Relaxed point defects in Na5Hf4Au3O12 (Cmcm)

Each is one defect in a periodic cell, named by the atoms that it adds and removes. Nearby atoms may have rearranged, and its site needn't be the most stable one. Unless it was free, the lattice is the bulk crystal's, which may come from another functional.

Au in place of one O atom (Au19Hf24Na30O71, charge +1), loosely relaxed in r2SCAN:
144
Lattice="-9.7892 0 0 -4.8946 8.4959 0 0 0 -23.3296" pbc="T T T"
O -6.727 2.117 -21.792
O -3.088 2.12 -21.804
O -4.911 4.624 -21.808
O -11.641 4.96 -21.788
O -7.962 4.956 -21.779
O -9.801 7.409 -21.787
O -9.797 1.683 -21.685
O -12.871 7.785 -21.726
O -6.73 7.786 -21.742
Hf -8.059 1.078 -20.702
Hf -1.751 1.077 -20.719
Hf -6.532 3.924 -20.686
Hf -3.283 3.921 -20.706
Hf -11.421 6.705 -20.669
Hf -8.176 6.708 -20.674
Na -4.906 1.091 -20.262
Na -9.793 3.852 -20.282
Na -4.904 6.748 -20.262
O -7.863 2.836 -19.56
O -1.942 2.848 -19.581
O -4.904 3.246 -19.57
O -9.796 6.017 -19.554
O -11.62 8.474 -19.558
O -7.98 8.48 -19.568
O -12.8 5.614 -19.546
O -6.789 5.634 -19.548
Au -9.833 0.878 -18.576
Au -7.94 2.758 -17.502
Au -1.85 2.803 -17.524
Au -4.911 3.063 -17.517
Au -12.753 5.457 -17.5
Au -6.793 5.539 -17.495
Au -9.79 5.885 -17.503
Au -11.61 8.431 -17.498
Au -7.953 8.432 -17.511
Au -4.8 7.288 -17.086
O -7.929 2.658 -15.466
O -1.837 2.658 -15.48
O -4.885 3.06 -15.466
O -12.782 5.469 -15.467
O -6.754 5.488 -15.456
O -9.777 5.896 -15.459
O -11.64 8.329 -15.458
O -7.905 8.327 -15.472
O -9.772 0.181 -15.354
Na -4.878 0.907 -14.68
Na -9.78 3.745 -14.657
Na -4.879 6.551 -14.358
Hf -8.159 0.901 -14.332
Hf -1.602 0.899 -14.345
Hf -6.523 3.726 -14.336
Hf -3.245 3.719 -14.337
Hf -11.412 6.573 -14.329
Hf -8.14 6.577 -14.334
O -3.042 1.981 -13.251
O -9.779 1.663 -13.216
O -6.723 1.986 -13.242
O -4.882 4.447 -13.235
O -11.629 4.808 -13.244
O -7.929 4.813 -13.247
O -9.779 7.285 -13.239
O -12.814 7.639 -13.229
O -6.742 7.644 -13.232
Na -11.3 2.802 -11.656
Na -8.269 2.804 -11.653
Na -4.893 2.804 -11.657
Na -8.266 8.463 -11.654
Na -9.789 0.033 -11.599
Na -6.417 5.6 -11.62
Na -3.364 5.597 -11.622
Na -9.779 5.661 -11.63
Na -11.301 8.459 -11.645
O -7.95 0.791 -10.102
O -1.84 0.791 -10.1
O -4.895 1.143 -10.112
O -6.735 3.625 -10.099
O -3.053 3.622 -10.105
O -9.789 3.977 -10.105
O -11.626 6.455 -10.097
O -7.952 6.453 -10.1
O -4.896 6.806 -10.109
Hf -6.535 1.859 -8.988
Hf -3.259 1.86 -8.989
Hf -11.427 4.69 -8.985
Hf -8.155 4.691 -8.982
Hf -13.048 7.522 -8.987
Hf -6.536 7.522 -8.987
Na -9.796 1.854 -8.614
Na -4.901 4.687 -8.615
Na -9.795 7.525 -8.625
O -6.753 0.101 -7.884
O -3.044 0.099 -7.887
O -4.896 2.538 -7.893
O -7.939 2.929 -7.886
O -1.858 2.933 -7.883
O -9.791 5.376 -7.89
O -12.834 5.761 -7.886
O -6.753 5.765 -7.881
O -4.896 8.2 -7.891
Au -6.702 0.101 -5.838
Au -3.097 0.087 -5.838
Au -4.886 2.629 -5.843
Au -7.999 2.921 -5.838
Au -1.802 2.935 -5.838
Au -9.78 5.472 -5.842
Au -12.887 5.748 -5.838
Au -6.703 5.767 -5.836
Au -4.886 8.294 -5.842
O -6.761 0.168 -3.789
O -3.035 0.167 -3.787
O -4.898 2.591 -3.788
O -7.934 2.999 -3.787
O -1.863 2.999 -3.79
O -9.791 5.425 -3.787
O -12.828 5.832 -3.787
O -6.758 5.833 -3.787
O -4.897 8.257 -3.787
Na -9.792 1.918 -3.115
Na -4.897 4.748 -3.116
Na -9.792 7.581 -3.117
Hf -6.535 1.924 -2.69
Hf -3.262 1.926 -2.69
Hf -11.43 4.758 -2.693
Hf -8.155 4.759 -2.69
Hf -13.052 7.59 -2.687
Hf -6.533 7.59 -2.686
O -7.954 0.859 -1.565
O -1.842 0.861 -1.566
O -4.898 1.21 -1.562
O -6.736 3.691 -1.574
O -3.062 3.694 -1.576
O -9.793 4.041 -1.559
O -11.629 6.523 -1.575
O -7.956 6.524 -1.573
O -4.897 6.884 -1.555
Na -6.399 0.015 -0.066
Na -3.401 0.014 -0.073
Na -11.305 2.878 -0.072
Na -8.287 2.87 -0.067
Na -4.909 2.915 -0.056
Na -6.406 5.704 -0.059
Na -3.396 5.7 -0.067
Na -9.791 0.056 -0.007
Na -9.796 5.734 -0.043

Au in place of one O atom (Au19Hf24Na30O71, charge -1), loosely relaxed in r2SCAN:
144
Lattice="-9.7892 0 0 -4.8946 8.4959 0 0 0 -23.3296" pbc="T T T"
Na -9.787 0.028 -23.32
O -6.731 2.13 -21.868
O -3.057 2.13 -21.88
O -4.896 4.627 -21.866
O -11.621 4.949 -21.881
O -7.964 4.945 -21.877
O -9.794 7.401 -21.856
O -9.788 1.709 -21.804
O -12.869 7.779 -21.794
O -6.717 7.78 -21.812
Hf -8.081 1.084 -20.751
Hf -1.713 1.081 -20.762
Hf -3.262 3.911 -20.754
Hf -6.53 3.918 -20.748
Hf -11.414 6.7 -20.721
Hf -8.166 6.704 -20.723
Na -4.891 6.696 -20.109
Na -9.79 3.82 -19.973
Na -4.896 1.096 -19.842
O -7.772 2.805 -19.573
O -2.015 2.8 -19.583
O -4.895 3.321 -19.585
O -12.716 5.572 -19.627
O -6.854 5.589 -19.635
O -9.789 6.063 -19.582
O -11.673 8.438 -19.584
O -7.909 8.44 -19.595
Au -9.806 0.774 -18.693
Au -7.906 2.708 -17.506
Au -1.884 2.712 -17.506
Au -4.912 3.206 -17.512
Au -12.673 5.402 -17.51
Au -6.905 5.479 -17.501
Au -9.797 5.977 -17.502
Au -11.748 8.364 -17.501
Au -7.807 8.359 -17.504
Au -4.849 7.154 -17.255
O -7.913 2.633 -15.448
O -1.869 2.627 -15.443
O -4.894 3.11 -15.444
O -12.718 5.423 -15.396
O -6.843 5.439 -15.379
O -9.786 5.932 -15.431
O -11.684 8.308 -15.431
O -7.89 8.308 -15.425
O -9.785 0.254 -15.26
Na -4.893 0.912 -14.898
Na -9.787 3.748 -14.758
Na -4.892 6.547 -14.548
Hf -8.184 0.897 -14.301
Hf -1.599 0.892 -14.298
Hf -6.542 3.725 -14.296
Hf -3.242 3.718 -14.294
Hf -11.422 6.568 -14.297
Hf -8.151 6.571 -14.294
O -6.727 1.991 -13.177
O -3.062 1.987 -13.176
O -4.891 4.467 -13.195
O -11.612 4.793 -13.161
O -7.965 4.794 -13.157
O -9.791 7.285 -13.175
O -12.841 7.621 -13.179
O -6.731 7.62 -13.171
O -9.787 1.694 -13.121
Na -6.398 0.008 -11.695
Na -3.391 0.006 -11.693
Na -11.288 2.834 -11.68
Na -8.287 2.839 -11.682
Na -4.895 2.769 -11.697
Na -9.788 5.596 -11.679
Na -6.415 5.642 -11.66
Na -3.373 5.641 -11.659
Na -4.893 8.484 -11.643
O -7.947 0.789 -10.082
O -1.844 0.79 -10.081
O -4.896 1.147 -10.094
O -6.738 3.626 -10.077
O -3.053 3.627 -10.079
O -9.79 3.976 -10.077
O -11.631 6.453 -10.075
O -7.95 6.453 -10.076
O -4.895 6.807 -10.09
Hf -6.535 1.862 -8.989
Hf -3.258 1.864 -8.99
Hf -11.428 4.694 -8.979
Hf -8.153 4.694 -8.979
Hf -13.045 7.526 -8.984
Hf -6.536 7.525 -8.985
Na -9.793 1.861 -8.702
Na -4.899 4.688 -8.698
Na -9.792 7.526 -8.714
O -6.732 0.093 -7.883
O -3.061 0.092 -7.886
O -4.895 2.556 -7.89
O -7.953 2.92 -7.882
O -1.841 2.922 -7.88
O -9.79 5.398 -7.886
O -12.852 5.754 -7.882
O -6.731 5.756 -7.88
O -4.896 8.225 -7.891
Au -6.67 0.093 -5.84
Au -3.128 0.079 -5.841
Au -4.885 2.662 -5.845
Au -8.024 2.906 -5.838
Au -1.776 2.923 -5.838
Au -9.78 5.512 -5.844
Au -12.919 5.738 -5.839
Au -6.67 5.752 -5.84
Au -4.886 8.336 -5.845
O -6.732 0.162 -3.795
O -3.062 0.16 -3.794
O -4.896 2.619 -3.793
O -7.958 2.989 -3.792
O -1.836 2.991 -3.795
O -9.79 5.462 -3.795
O -12.854 5.823 -3.794
O -6.731 5.824 -3.797
O -4.895 8.293 -3.793
Na -9.792 1.924 -2.976
Na -4.899 4.753 -2.997
Na -9.792 7.588 -2.982
Hf -6.536 1.932 -2.696
Hf -3.257 1.934 -2.697
Hf -11.428 4.767 -2.706
Hf -8.153 4.768 -2.704
Hf -13.047 7.599 -2.701
Hf -6.534 7.598 -2.703
O -7.949 0.862 -1.596
O -1.84 0.863 -1.601
O -4.895 1.22 -1.584
O -6.735 3.701 -1.607
O -3.056 3.701 -1.606
O -9.79 4.051 -1.589
O -11.63 6.53 -1.607
O -7.949 6.531 -1.605
O -4.895 6.887 -1.585
Na -6.39 0.082 -0.016
Na -3.401 0.075 -0.03
Na -11.278 2.949 -0.028
Na -4.896 2.883 -0.02
Na -8.295 2.951 -0.02
Na -9.791 5.69 0
Na -6.397 5.767 -0.03
Na -3.394 5.756 -0.04

Au in place of one O atom (Au19Hf24Na30O71, charge -3), loosely relaxed in r2SCAN:
144
Lattice="-9.7892 0 0 -4.8946 8.4959 0 0 0 -23.3296" pbc="T T T"
O -11.607 4.942 -21.853
O -9.783 1.703 -21.782
O -6.715 2.123 -21.83
O -3.06 2.125 -21.848
O -4.891 4.634 -21.826
O -7.971 4.937 -21.839
O -9.789 7.408 -21.826
O -12.864 7.776 -21.761
O -6.713 7.776 -21.777
Hf -1.71 1.076 -20.751
Hf -8.074 1.078 -20.738
Hf -6.526 3.915 -20.737
Hf -3.256 3.909 -20.745
Hf -11.411 6.694 -20.712
Hf -8.161 6.698 -20.712
Na -9.783 3.819 -20.107
Na -4.887 6.697 -20.136
Na -4.894 1.093 -20.037
O -7.789 2.817 -19.567
O -1.988 2.812 -19.58
O -4.89 3.29 -19.579
O -12.721 5.575 -19.616
O -6.838 5.593 -19.617
O -9.786 6.036 -19.578
O -11.643 8.446 -19.576
O -7.931 8.45 -19.587
Au -9.804 0.774 -18.687
Au -7.928 2.725 -17.505
Au -1.849 2.72 -17.508
Au -4.903 3.147 -17.514
Au -12.66 5.386 -17.506
Au -6.888 5.481 -17.498
Au -9.789 5.93 -17.501
Au -11.692 8.382 -17.498
Au -7.854 8.377 -17.504
Au -4.824 7.151 -17.254
O -7.924 2.633 -15.453
O -1.843 2.625 -15.451
O -4.883 3.07 -15.451
O -12.716 5.416 -15.4
O -6.822 5.433 -15.393
O -9.777 5.9 -15.432
O -11.651 8.308 -15.434
O -7.9 8.307 -15.433
O -9.775 0.241 -15.271
Na -4.88 0.9 -14.749
Na -9.78 3.735 -14.676
Na -4.879 6.536 -14.538
Hf -8.171 0.886 -14.308
Hf -1.59 0.881 -14.306
Hf -6.532 3.71 -14.305
Hf -3.232 3.705 -14.298
Hf -11.412 6.554 -14.299
Hf -8.14 6.556 -14.301
O -6.712 1.976 -13.207
O -3.053 1.971 -13.201
O -4.88 4.451 -13.228
O -11.599 4.779 -13.182
O -7.96 4.779 -13.19
O -9.779 7.284 -13.198
O -12.825 7.614 -13.204
O -6.725 7.612 -13.201
O -9.778 1.69 -13.144
Na -8.275 2.805 -11.66
Na -4.891 2.814 -11.652
Na -11.272 8.46 -11.655
Na -8.274 8.458 -11.655
Na -9.777 0.005 -11.621
Na -11.274 2.803 -11.65
Na -9.77 5.646 -11.63
Na -6.389 5.594 -11.643
Na -3.374 5.598 -11.631
O -7.941 0.791 -10.156
O -3.075 3.642 -10.15
O -6.67 3.658 -10.193
O -7.945 6.452 -10.157
O -4.889 6.739 -10.204
O -1.838 0.796 -10.129
O -4.875 1.135 -10.149
O -9.787 3.972 -10.122
O -11.607 6.446 -10.136
Hf -6.542 1.88 -9.029
Hf -3.256 1.862 -9.024
Hf -11.423 4.695 -9.016
Hf -8.129 4.682 -9.027
Hf -13.063 7.531 -9.028
Hf -6.515 7.516 -9.035
Na -4.885 4.693 -8.646
Na -9.808 7.531 -8.598
Na -9.775 1.861 -8.526
O -7.852 2.979 -8.023
O -1.917 2.97 -7.954
O -4.895 8.115 -8.037
O -6.786 0.126 -7.907
O -3.034 0.098 -7.906
O -4.894 2.52 -7.903
O -9.778 5.371 -7.906
O -12.808 5.782 -7.893
O -6.757 5.775 -7.888
Au -9.973 0.52 -5.861
Au -3.056 0.108 -5.841
Au -6.869 0.207 -5.841
Au -4.884 2.606 -5.845
Au -8.672 2.749 -5.832
Au -1.761 2.923 -5.838
Au -9.771 5.437 -5.844
Au -12.852 5.783 -5.838
Au -6.701 5.782 -5.838
O -6.793 0.203 -3.768
O -3.031 0.175 -3.774
O -4.9 2.583 -3.781
O -9.782 5.438 -3.775
O -12.813 5.858 -3.781
O -6.762 5.85 -3.786
O -1.919 3.046 -3.721
O -7.86 3.058 -3.651
O -4.898 8.194 -3.638
Na -9.787 1.926 -3.17
Na -4.893 4.756 -3.061
Na -9.809 7.606 -3.132
Hf -3.261 1.938 -2.66
Hf -6.548 1.955 -2.653
Hf -11.427 4.775 -2.667
Hf -8.135 4.764 -2.651
Hf -13.069 7.61 -2.654
Hf -6.517 7.595 -2.648
O -7.949 0.871 -1.517
O -1.842 0.874 -1.545
O -4.881 1.221 -1.525
O -6.674 3.74 -1.487
O -3.083 3.723 -1.533
O -9.792 4.051 -1.543
O -11.61 6.528 -1.541
O -7.952 6.535 -1.52
O -4.892 6.823 -1.473
Na -6.375 0.036 -0.052
Na -3.405 0.028 -0.061
Na -11.274 2.902 -0.064
Na -8.29 2.904 -0.05
Na -4.895 2.933 -0.052
Na -6.385 5.708 -0.053
Na -3.396 5.706 -0.065
Na -9.781 0.038 -0.006
Na -9.785 5.735 -0.042

Au in place of one O atom (Au19Hf24Na30O71, charge -2, atomic moments summing to 0.8 μB), relaxed in r2SCAN:
144
Lattice="-9.7892 0 0 -4.8946 8.4959 0 0 0 -23.3296" pbc="T T T"
Na -9.789 0.023 -23.319
O -6.73 2.121 -21.853
O -3.06 2.122 -21.862
O -4.897 4.606 -21.857
O -11.616 4.94 -21.865
O -7.971 4.937 -21.859
O -9.789 1.707 -21.791
O -9.794 7.4 -21.843
O -12.864 7.777 -21.782
O -6.724 7.777 -21.798
Hf -1.71 1.069 -20.756
Hf -3.265 3.909 -20.75
Hf -8.085 1.072 -20.746
Hf -6.53 3.914 -20.746
Hf -11.419 6.694 -20.718
Hf -8.162 6.698 -20.717
Na -4.891 6.684 -20.099
Na -9.791 3.82 -20.02
Na -4.897 1.092 -19.917
O -7.78 2.803 -19.57
O -2.009 2.798 -19.579
O -4.896 3.306 -19.579
O -12.724 5.571 -19.619
O -6.847 5.586 -19.623
O -9.791 6.054 -19.578
O -11.663 8.439 -19.58
O -7.92 8.441 -19.59
Au -9.806 0.798 -18.672
Au -7.918 2.724 -17.503
Au -1.863 2.715 -17.503
Au -4.906 3.161 -17.51
Au -12.672 5.4 -17.507
Au -6.896 5.477 -17.499
Au -9.794 5.936 -17.499
Au -11.713 8.373 -17.499
Au -7.84 8.366 -17.504
Au -4.842 7.162 -17.256
O -7.924 2.63 -15.447
O -1.859 2.625 -15.442
O -4.893 3.084 -15.445
O -12.731 5.421 -15.398
O -6.831 5.436 -15.385
O -9.787 5.911 -15.428
O -11.669 8.308 -15.431
O -7.904 8.308 -15.428
O -9.785 0.235 -15.267
Na -4.892 0.905 -14.789
Na -9.788 3.737 -14.69
Na -4.892 6.531 -14.536
Hf -8.185 0.885 -14.307
Hf -1.598 0.88 -14.304
Hf -6.541 3.716 -14.301
Hf -3.244 3.711 -14.297
Hf -11.426 6.558 -14.301
Hf -8.148 6.562 -14.3
O -6.724 1.977 -13.194
O -3.064 1.973 -13.192
O -4.892 4.448 -13.208
O -11.61 4.782 -13.175
O -7.968 4.784 -13.173
O -9.79 7.281 -13.189
O -12.838 7.615 -13.193
O -6.735 7.615 -13.185
O -9.787 1.688 -13.132
Na -11.29 2.811 -11.666
Na -8.286 2.812 -11.667
Na -4.896 2.778 -11.674
Na -9.788 5.613 -11.658
Na -11.294 8.465 -11.668
Na -8.285 8.465 -11.666
Na -6.406 5.61 -11.645
Na -3.382 5.61 -11.644
Na -4.893 8.478 -11.641
O -4.895 6.75 -10.164
O -7.943 0.793 -10.119
O -1.85 0.794 -10.114
O -4.894 1.136 -10.113
O -6.722 3.628 -10.117
O -3.067 3.629 -10.114
O -9.79 3.969 -10.097
O -11.62 6.444 -10.113
O -7.958 6.442 -10.115
Hf -6.539 1.858 -9.006
Hf -3.254 1.859 -9.004
Hf -11.433 4.703 -9.006
Hf -8.148 4.701 -9.006
Hf -13.078 7.529 -9
Hf -6.505 7.525 -9
Na -4.896 4.684 -8.671
Na -9.793 7.528 -8.663
Na -9.793 1.87 -8.631
O -4.899 8.175 -7.999
O -6.76 0.1 -7.897
O -3.035 0.097 -7.896
O -4.896 2.533 -7.898
O -7.908 2.952 -7.917
O -1.886 2.956 -7.91
O -9.789 5.38 -7.895
O -12.834 5.769 -7.889
O -6.745 5.767 -7.886
Au -9.8 0.761 -5.863
Au -6.779 0.108 -5.842
Au -3.028 0.1 -5.843
Au -4.888 2.635 -5.846
Au -8.021 2.914 -5.841
Au -1.787 2.943 -5.841
Au -9.779 5.477 -5.845
Au -12.883 5.763 -5.84
Au -6.682 5.761 -5.84
O -6.761 0.168 -3.784
O -3.033 0.166 -3.787
O -4.896 2.598 -3.789
O -7.913 3.02 -3.764
O -1.881 3.023 -3.771
O -9.789 5.437 -3.788
O -12.835 5.837 -3.789
O -6.743 5.833 -3.791
O -4.898 8.239 -3.686
Na -9.791 1.926 -3.076
Na -4.895 4.751 -3.02
Na -9.793 7.588 -3.047
Hf -6.539 1.927 -2.683
Hf -3.253 1.929 -2.685
Hf -11.433 4.774 -2.679
Hf -8.147 4.772 -2.678
Hf -13.079 7.602 -2.686
Hf -6.503 7.598 -2.687
O -7.944 0.867 -1.562
O -1.848 0.867 -1.568
O -4.894 1.207 -1.57
O -6.72 3.701 -1.569
O -3.07 3.702 -1.572
O -9.79 4.039 -1.575
O -11.618 6.52 -1.571
O -7.961 6.518 -1.569
O -4.895 6.832 -1.511
Na -3.408 0.037 -0.054
Na -3.399 5.726 -0.051
Na -6.388 0.042 -0.048
Na -11.28 2.915 -0.05
Na -8.297 2.911 -0.047
Na -4.897 2.882 -0.038
Na -9.79 5.704 -0.022
Na -6.395 5.73 -0.046

Au in place of one O atom (Au19Hf24Na30O71, charge -4, atomic moments summing to 0.9 μB), loosely relaxed in r2SCAN:
144
Lattice="-9.7892 0 0 -4.8946 8.4959 0 0 0 -23.3296" pbc="T T T"
Na -9.789 0.025 -23.303
O -3.151 1.974 -21.943
O -4.974 4.531 -21.905
O -11.579 4.866 -21.946
O -9.788 7.363 -21.889
O -6.765 2.052 -21.801
O -7.998 4.882 -21.815
O -6.753 7.703 -21.789
O -12.847 7.799 -21.825
O -9.8 1.602 -21.645
Hf -3.269 3.892 -20.781
Hf -11.457 6.628 -20.766
Hf -8.073 1.01 -20.669
Hf -1.811 1.063 -20.734
Hf -6.537 3.877 -20.714
Hf -8.217 6.662 -20.73
Na -4.993 6.681 -20.483
Na -9.798 3.783 -20.088
Na -4.937 1.079 -19.953
O -12.938 5.658 -19.922
O -1.984 2.78 -19.808
O -4.903 3.275 -19.584
O -6.851 5.58 -19.596
O -9.836 6.014 -19.615
O -11.643 8.367 -19.571
O -7.991 8.415 -19.572
O -7.779 2.733 -19.547
Au -9.866 0.439 -18.435
Au -4.253 6.568 -17.614
Au -7.74 2.713 -17.474
Au -10.446 2.827 -17.46
Au -4.889 3.261 -17.496
Au -12.276 4.641 -17.483
Au -6.845 5.646 -17.503
Au -9.809 5.863 -17.496
Au -11.664 8.314 -17.486
Au -7.959 8.447 -17.5
O -7.912 8.408 -15.453
O -7.847 2.696 -15.431
O -4.881 3.176 -15.429
O -6.837 5.541 -15.438
O -9.816 6.004 -15.4
O -11.654 8.374 -15.427
O -9.797 0.341 -15.336
O -1.852 2.742 -15.237
O -12.928 5.626 -15.139
Na -4.897 1 -14.684
Na -4.987 6.678 -14.693
Na -9.757 3.823 -14.645
Hf -8.196 0.951 -14.326
Hf -1.61 1.005 -14.303
Hf -6.513 3.807 -14.275
Hf -3.22 3.815 -14.266
Hf -11.472 6.617 -14.268
Hf -8.175 6.662 -14.292
O -6.724 2.061 -13.195
O -7.974 4.875 -13.212
O -9.769 7.376 -13.159
O -6.746 7.679 -13.197
O -9.771 1.732 -13.127
O -3.124 2.001 -13.115
O -4.936 4.506 -13.145
O -11.546 4.845 -13.108
O -12.813 7.755 -13.148
Na -9.768 0.013 -11.669
Na -3.383 0.047 -11.675
Na -6.368 0.051 -11.669
Na -8.283 2.841 -11.663
Na -4.891 2.828 -11.663
Na -11.293 2.855 -11.66
Na -9.791 5.677 -11.664
Na -6.399 5.665 -11.667
Na -3.4 5.657 -11.652
O -6.68 3.684 -10.177
O -4.893 6.779 -10.198
O -7.943 0.826 -10.132
O -1.841 0.827 -10.106
O -4.883 1.166 -10.12
O -3.082 3.671 -10.123
O -9.79 4.008 -10.116
O -11.615 6.476 -10.117
O -7.946 6.482 -10.138
Hf -6.55 1.912 -9.015
Hf -3.257 1.891 -9.015
Hf -11.428 4.722 -9.017
Hf -8.132 4.709 -9.028
Hf -6.513 7.547 -9.033
Hf -13.069 7.562 -9.026
Na -4.891 4.717 -8.662
Na -9.804 7.553 -8.637
Na -9.778 1.878 -8.531
O -7.861 3.013 -8.006
O -4.899 8.14 -8.027
O -6.78 0.146 -7.902
O -3.041 0.12 -7.896
O -4.896 2.553 -7.889
O -1.908 2.993 -7.939
O -9.782 5.398 -7.898
O -12.817 5.806 -7.889
O -6.757 5.801 -7.883
Au -3.078 0.095 -5.837
Au -6.859 0.192 -5.836
Au -9.985 0.495 -5.849
Au -4.892 2.615 -5.836
Au -8.681 2.729 -5.849
Au -1.768 2.915 -5.839
Au -9.776 5.444 -5.841
Au -12.872 5.781 -5.837
Au -6.693 5.777 -5.835
O -3.042 0.143 -3.771
O -6.802 0.169 -3.762
O -4.91 2.566 -3.777
O -9.793 5.413 -3.774
O -12.831 5.83 -3.778
O -6.764 5.82 -3.781
O -7.869 3.032 -3.665
O -1.927 3.012 -3.733
O -4.911 8.165 -3.634
Na -9.793 1.903 -3.188
Na -9.814 7.58 -3.089
Na -4.9 4.729 -3.044
Hf -6.564 1.928 -2.659
Hf -3.27 1.908 -2.66
Hf -11.44 4.743 -2.672
Hf -8.145 4.727 -2.655
Hf -13.083 7.586 -2.645
Hf -6.523 7.569 -2.639
O -4.896 1.176 -1.552
O -9.804 4.01 -1.556
O -11.624 6.495 -1.555
O -7.959 0.849 -1.52
O -1.851 0.85 -1.549
O -6.697 3.699 -1.485
O -3.098 3.691 -1.549
O -7.963 6.499 -1.532
O -4.906 6.803 -1.46
Na -3.421 5.646 -0.086
Na -6.376 0.023 -0.037
Na -3.418 0.012 -0.044
Na -4.922 2.831 -0.028
Na -11.315 2.881 -0.045
Na -8.299 2.869 -0.017
Na -9.807 5.683 -0.046
Na -6.419 5.66 -0.048

Au in place of one Hf atom (Au19Hf23Na30O72, charge -1), loosely relaxed in r2SCAN:
144
Lattice="-9.7892 0 0 -4.8946 8.4959 0 0 0 -23.3296" pbc="T T T"
Na -3.373 0.042 -23.31
Na -6.409 0.055 -23.276
Na -11.296 2.849 -23.292
Na -4.949 2.861 -23.258
Na -9.794 5.665 -23.312
Na -14.654 8.469 -23.281
Na -8.263 2.9 -23.222
Na -6.354 5.614 -23.233
O -4.545 4.673 -22.033
O -9.834 1.655 -21.757
O -3.086 2.006 -21.785
O -8.103 4.852 -21.752
O -9.805 7.361 -21.785
O -12.822 7.696 -21.768
O -6.787 7.679 -21.777
O -6.781 2.05 -21.674
O -11.521 4.863 -21.738
Hf -3.309 3.848 -20.768
Hf -8.2 6.649 -20.655
Hf -1.669 0.963 -20.627
Au -6.657 3.859 -20.632
Hf -11.451 6.636 -20.638
Hf -8.221 0.978 -20.545
Na -4.909 6.55 -20.54
Na -4.953 1.037 -20.351
Na -9.827 3.817 -20.319
O -0.095 0.081 -19.588
O -1.911 2.704 -19.555
O -5 3.175 -19.615
O -12.864 5.56 -19.571
O -6.722 5.607 -19.575
O -8.014 8.396 -19.552
O -9.805 5.968 -19.524
O -11.644 8.393 -19.521
O -8.402 2.465 -19.309
Au -5.001 3.109 -17.562
Au -0.059 0.086 -17.526
Au -1.847 2.736 -17.52
Au -12.896 5.57 -17.523
Au -6.706 5.557 -17.524
Au -9.809 5.879 -17.483
Au -11.598 8.426 -17.484
Au -8.023 8.399 -17.507
Au -8.195 2.685 -17.369
O -1.869 2.701 -15.454
O -4.918 3.126 -15.472
O -12.826 5.54 -15.456
O -9.79 0.268 -15.446
O -6.768 5.53 -15.449
O -9.797 5.932 -15.422
O -11.656 8.376 -15.428
O -7.942 8.364 -15.449
O -7.961 2.731 -15.35
Na -4.901 0.962 -14.752
Na -4.9 6.612 -14.761
Na -9.816 3.791 -14.685
Hf -1.643 0.939 -14.361
Hf -3.275 3.777 -14.37
Hf -8.159 0.942 -14.325
Hf -6.53 3.783 -14.325
Hf -11.435 6.613 -14.34
Hf -8.153 6.611 -14.342
O -9.805 1.652 -13.212
O -6.721 2.004 -13.21
O -3.066 2.013 -13.247
O -4.888 4.494 -13.213
O -11.635 4.836 -13.243
O -7.942 4.86 -13.207
O -9.794 7.32 -13.212
O -12.852 7.67 -13.21
O -6.735 7.679 -13.231
Na -6.395 0.006 -11.686
Na -3.377 0.006 -11.685
Na -11.304 2.837 -11.7
Na -8.268 2.822 -11.664
Na -4.882 2.808 -11.684
Na -9.77 5.652 -11.671
Na -6.394 5.668 -11.671
Na -3.376 5.661 -11.687
Na -4.905 8.468 -11.681
O -7.933 0.801 -10.092
O -1.833 0.792 -10.095
O -4.881 1.154 -10.105
O -6.723 3.628 -10.088
O -3.039 3.625 -10.098
O -9.772 3.986 -10.109
O -11.618 6.459 -10.102
O -7.935 6.461 -10.087
O -4.884 6.816 -10.106
Hf -6.516 1.867 -8.984
Hf -3.242 1.865 -8.988
Hf -11.412 4.698 -8.997
Hf -8.135 4.7 -8.983
Hf -13.03 7.531 -8.997
Hf -6.52 7.53 -8.984
Na -9.768 1.863 -8.65
Na -4.877 4.695 -8.646
Na -9.77 7.528 -8.646
O -6.73 0.1 -7.888
O -3.029 0.104 -7.88
O -4.877 2.549 -7.886
O -7.925 2.934 -7.881
O -1.831 2.935 -7.893
O -9.777 5.383 -7.896
O -12.819 5.766 -7.894
O -6.729 5.767 -7.878
O -4.877 8.212 -7.894
Au -6.657 0.087 -5.839
Au -3.086 0.064 -5.825
Au -4.858 2.638 -5.828
Au -7.985 2.895 -5.826
Au -1.757 2.902 -5.844
Au -9.745 5.469 -5.843
Au -12.881 5.722 -5.843
Au -6.649 5.737 -5.824
Au -4.865 8.307 -5.839
O -6.699 0.13 -3.796
O -3.02 0.113 -3.777
O -4.861 2.58 -3.777
O -7.91 2.95 -3.778
O -1.797 2.933 -3.802
O -9.735 5.403 -3.796
O -12.818 5.774 -3.799
O -6.694 5.774 -3.776
O -4.865 8.247 -3.791
Na -9.759 7.537 -2.975
Na -9.75 1.878 -2.948
Na -4.852 4.711 -2.928
Hf -6.499 1.885 -2.67
Hf -3.223 1.89 -2.674
Hf -11.384 4.712 -2.715
Hf -8.114 4.715 -2.665
Hf -6.495 7.543 -2.666
Hf -13.01 7.553 -2.704
O -7.912 0.807 -1.582
O -1.809 0.816 -1.58
O -4.864 1.191 -1.558
O -6.719 3.636 -1.562
O -2.988 3.651 -1.611
O -9.761 4.012 -1.576
O -11.565 6.491 -1.629
O -7.903 6.47 -1.566
O -4.845 6.855 -1.586
Na -13.018 5.736 -0.045
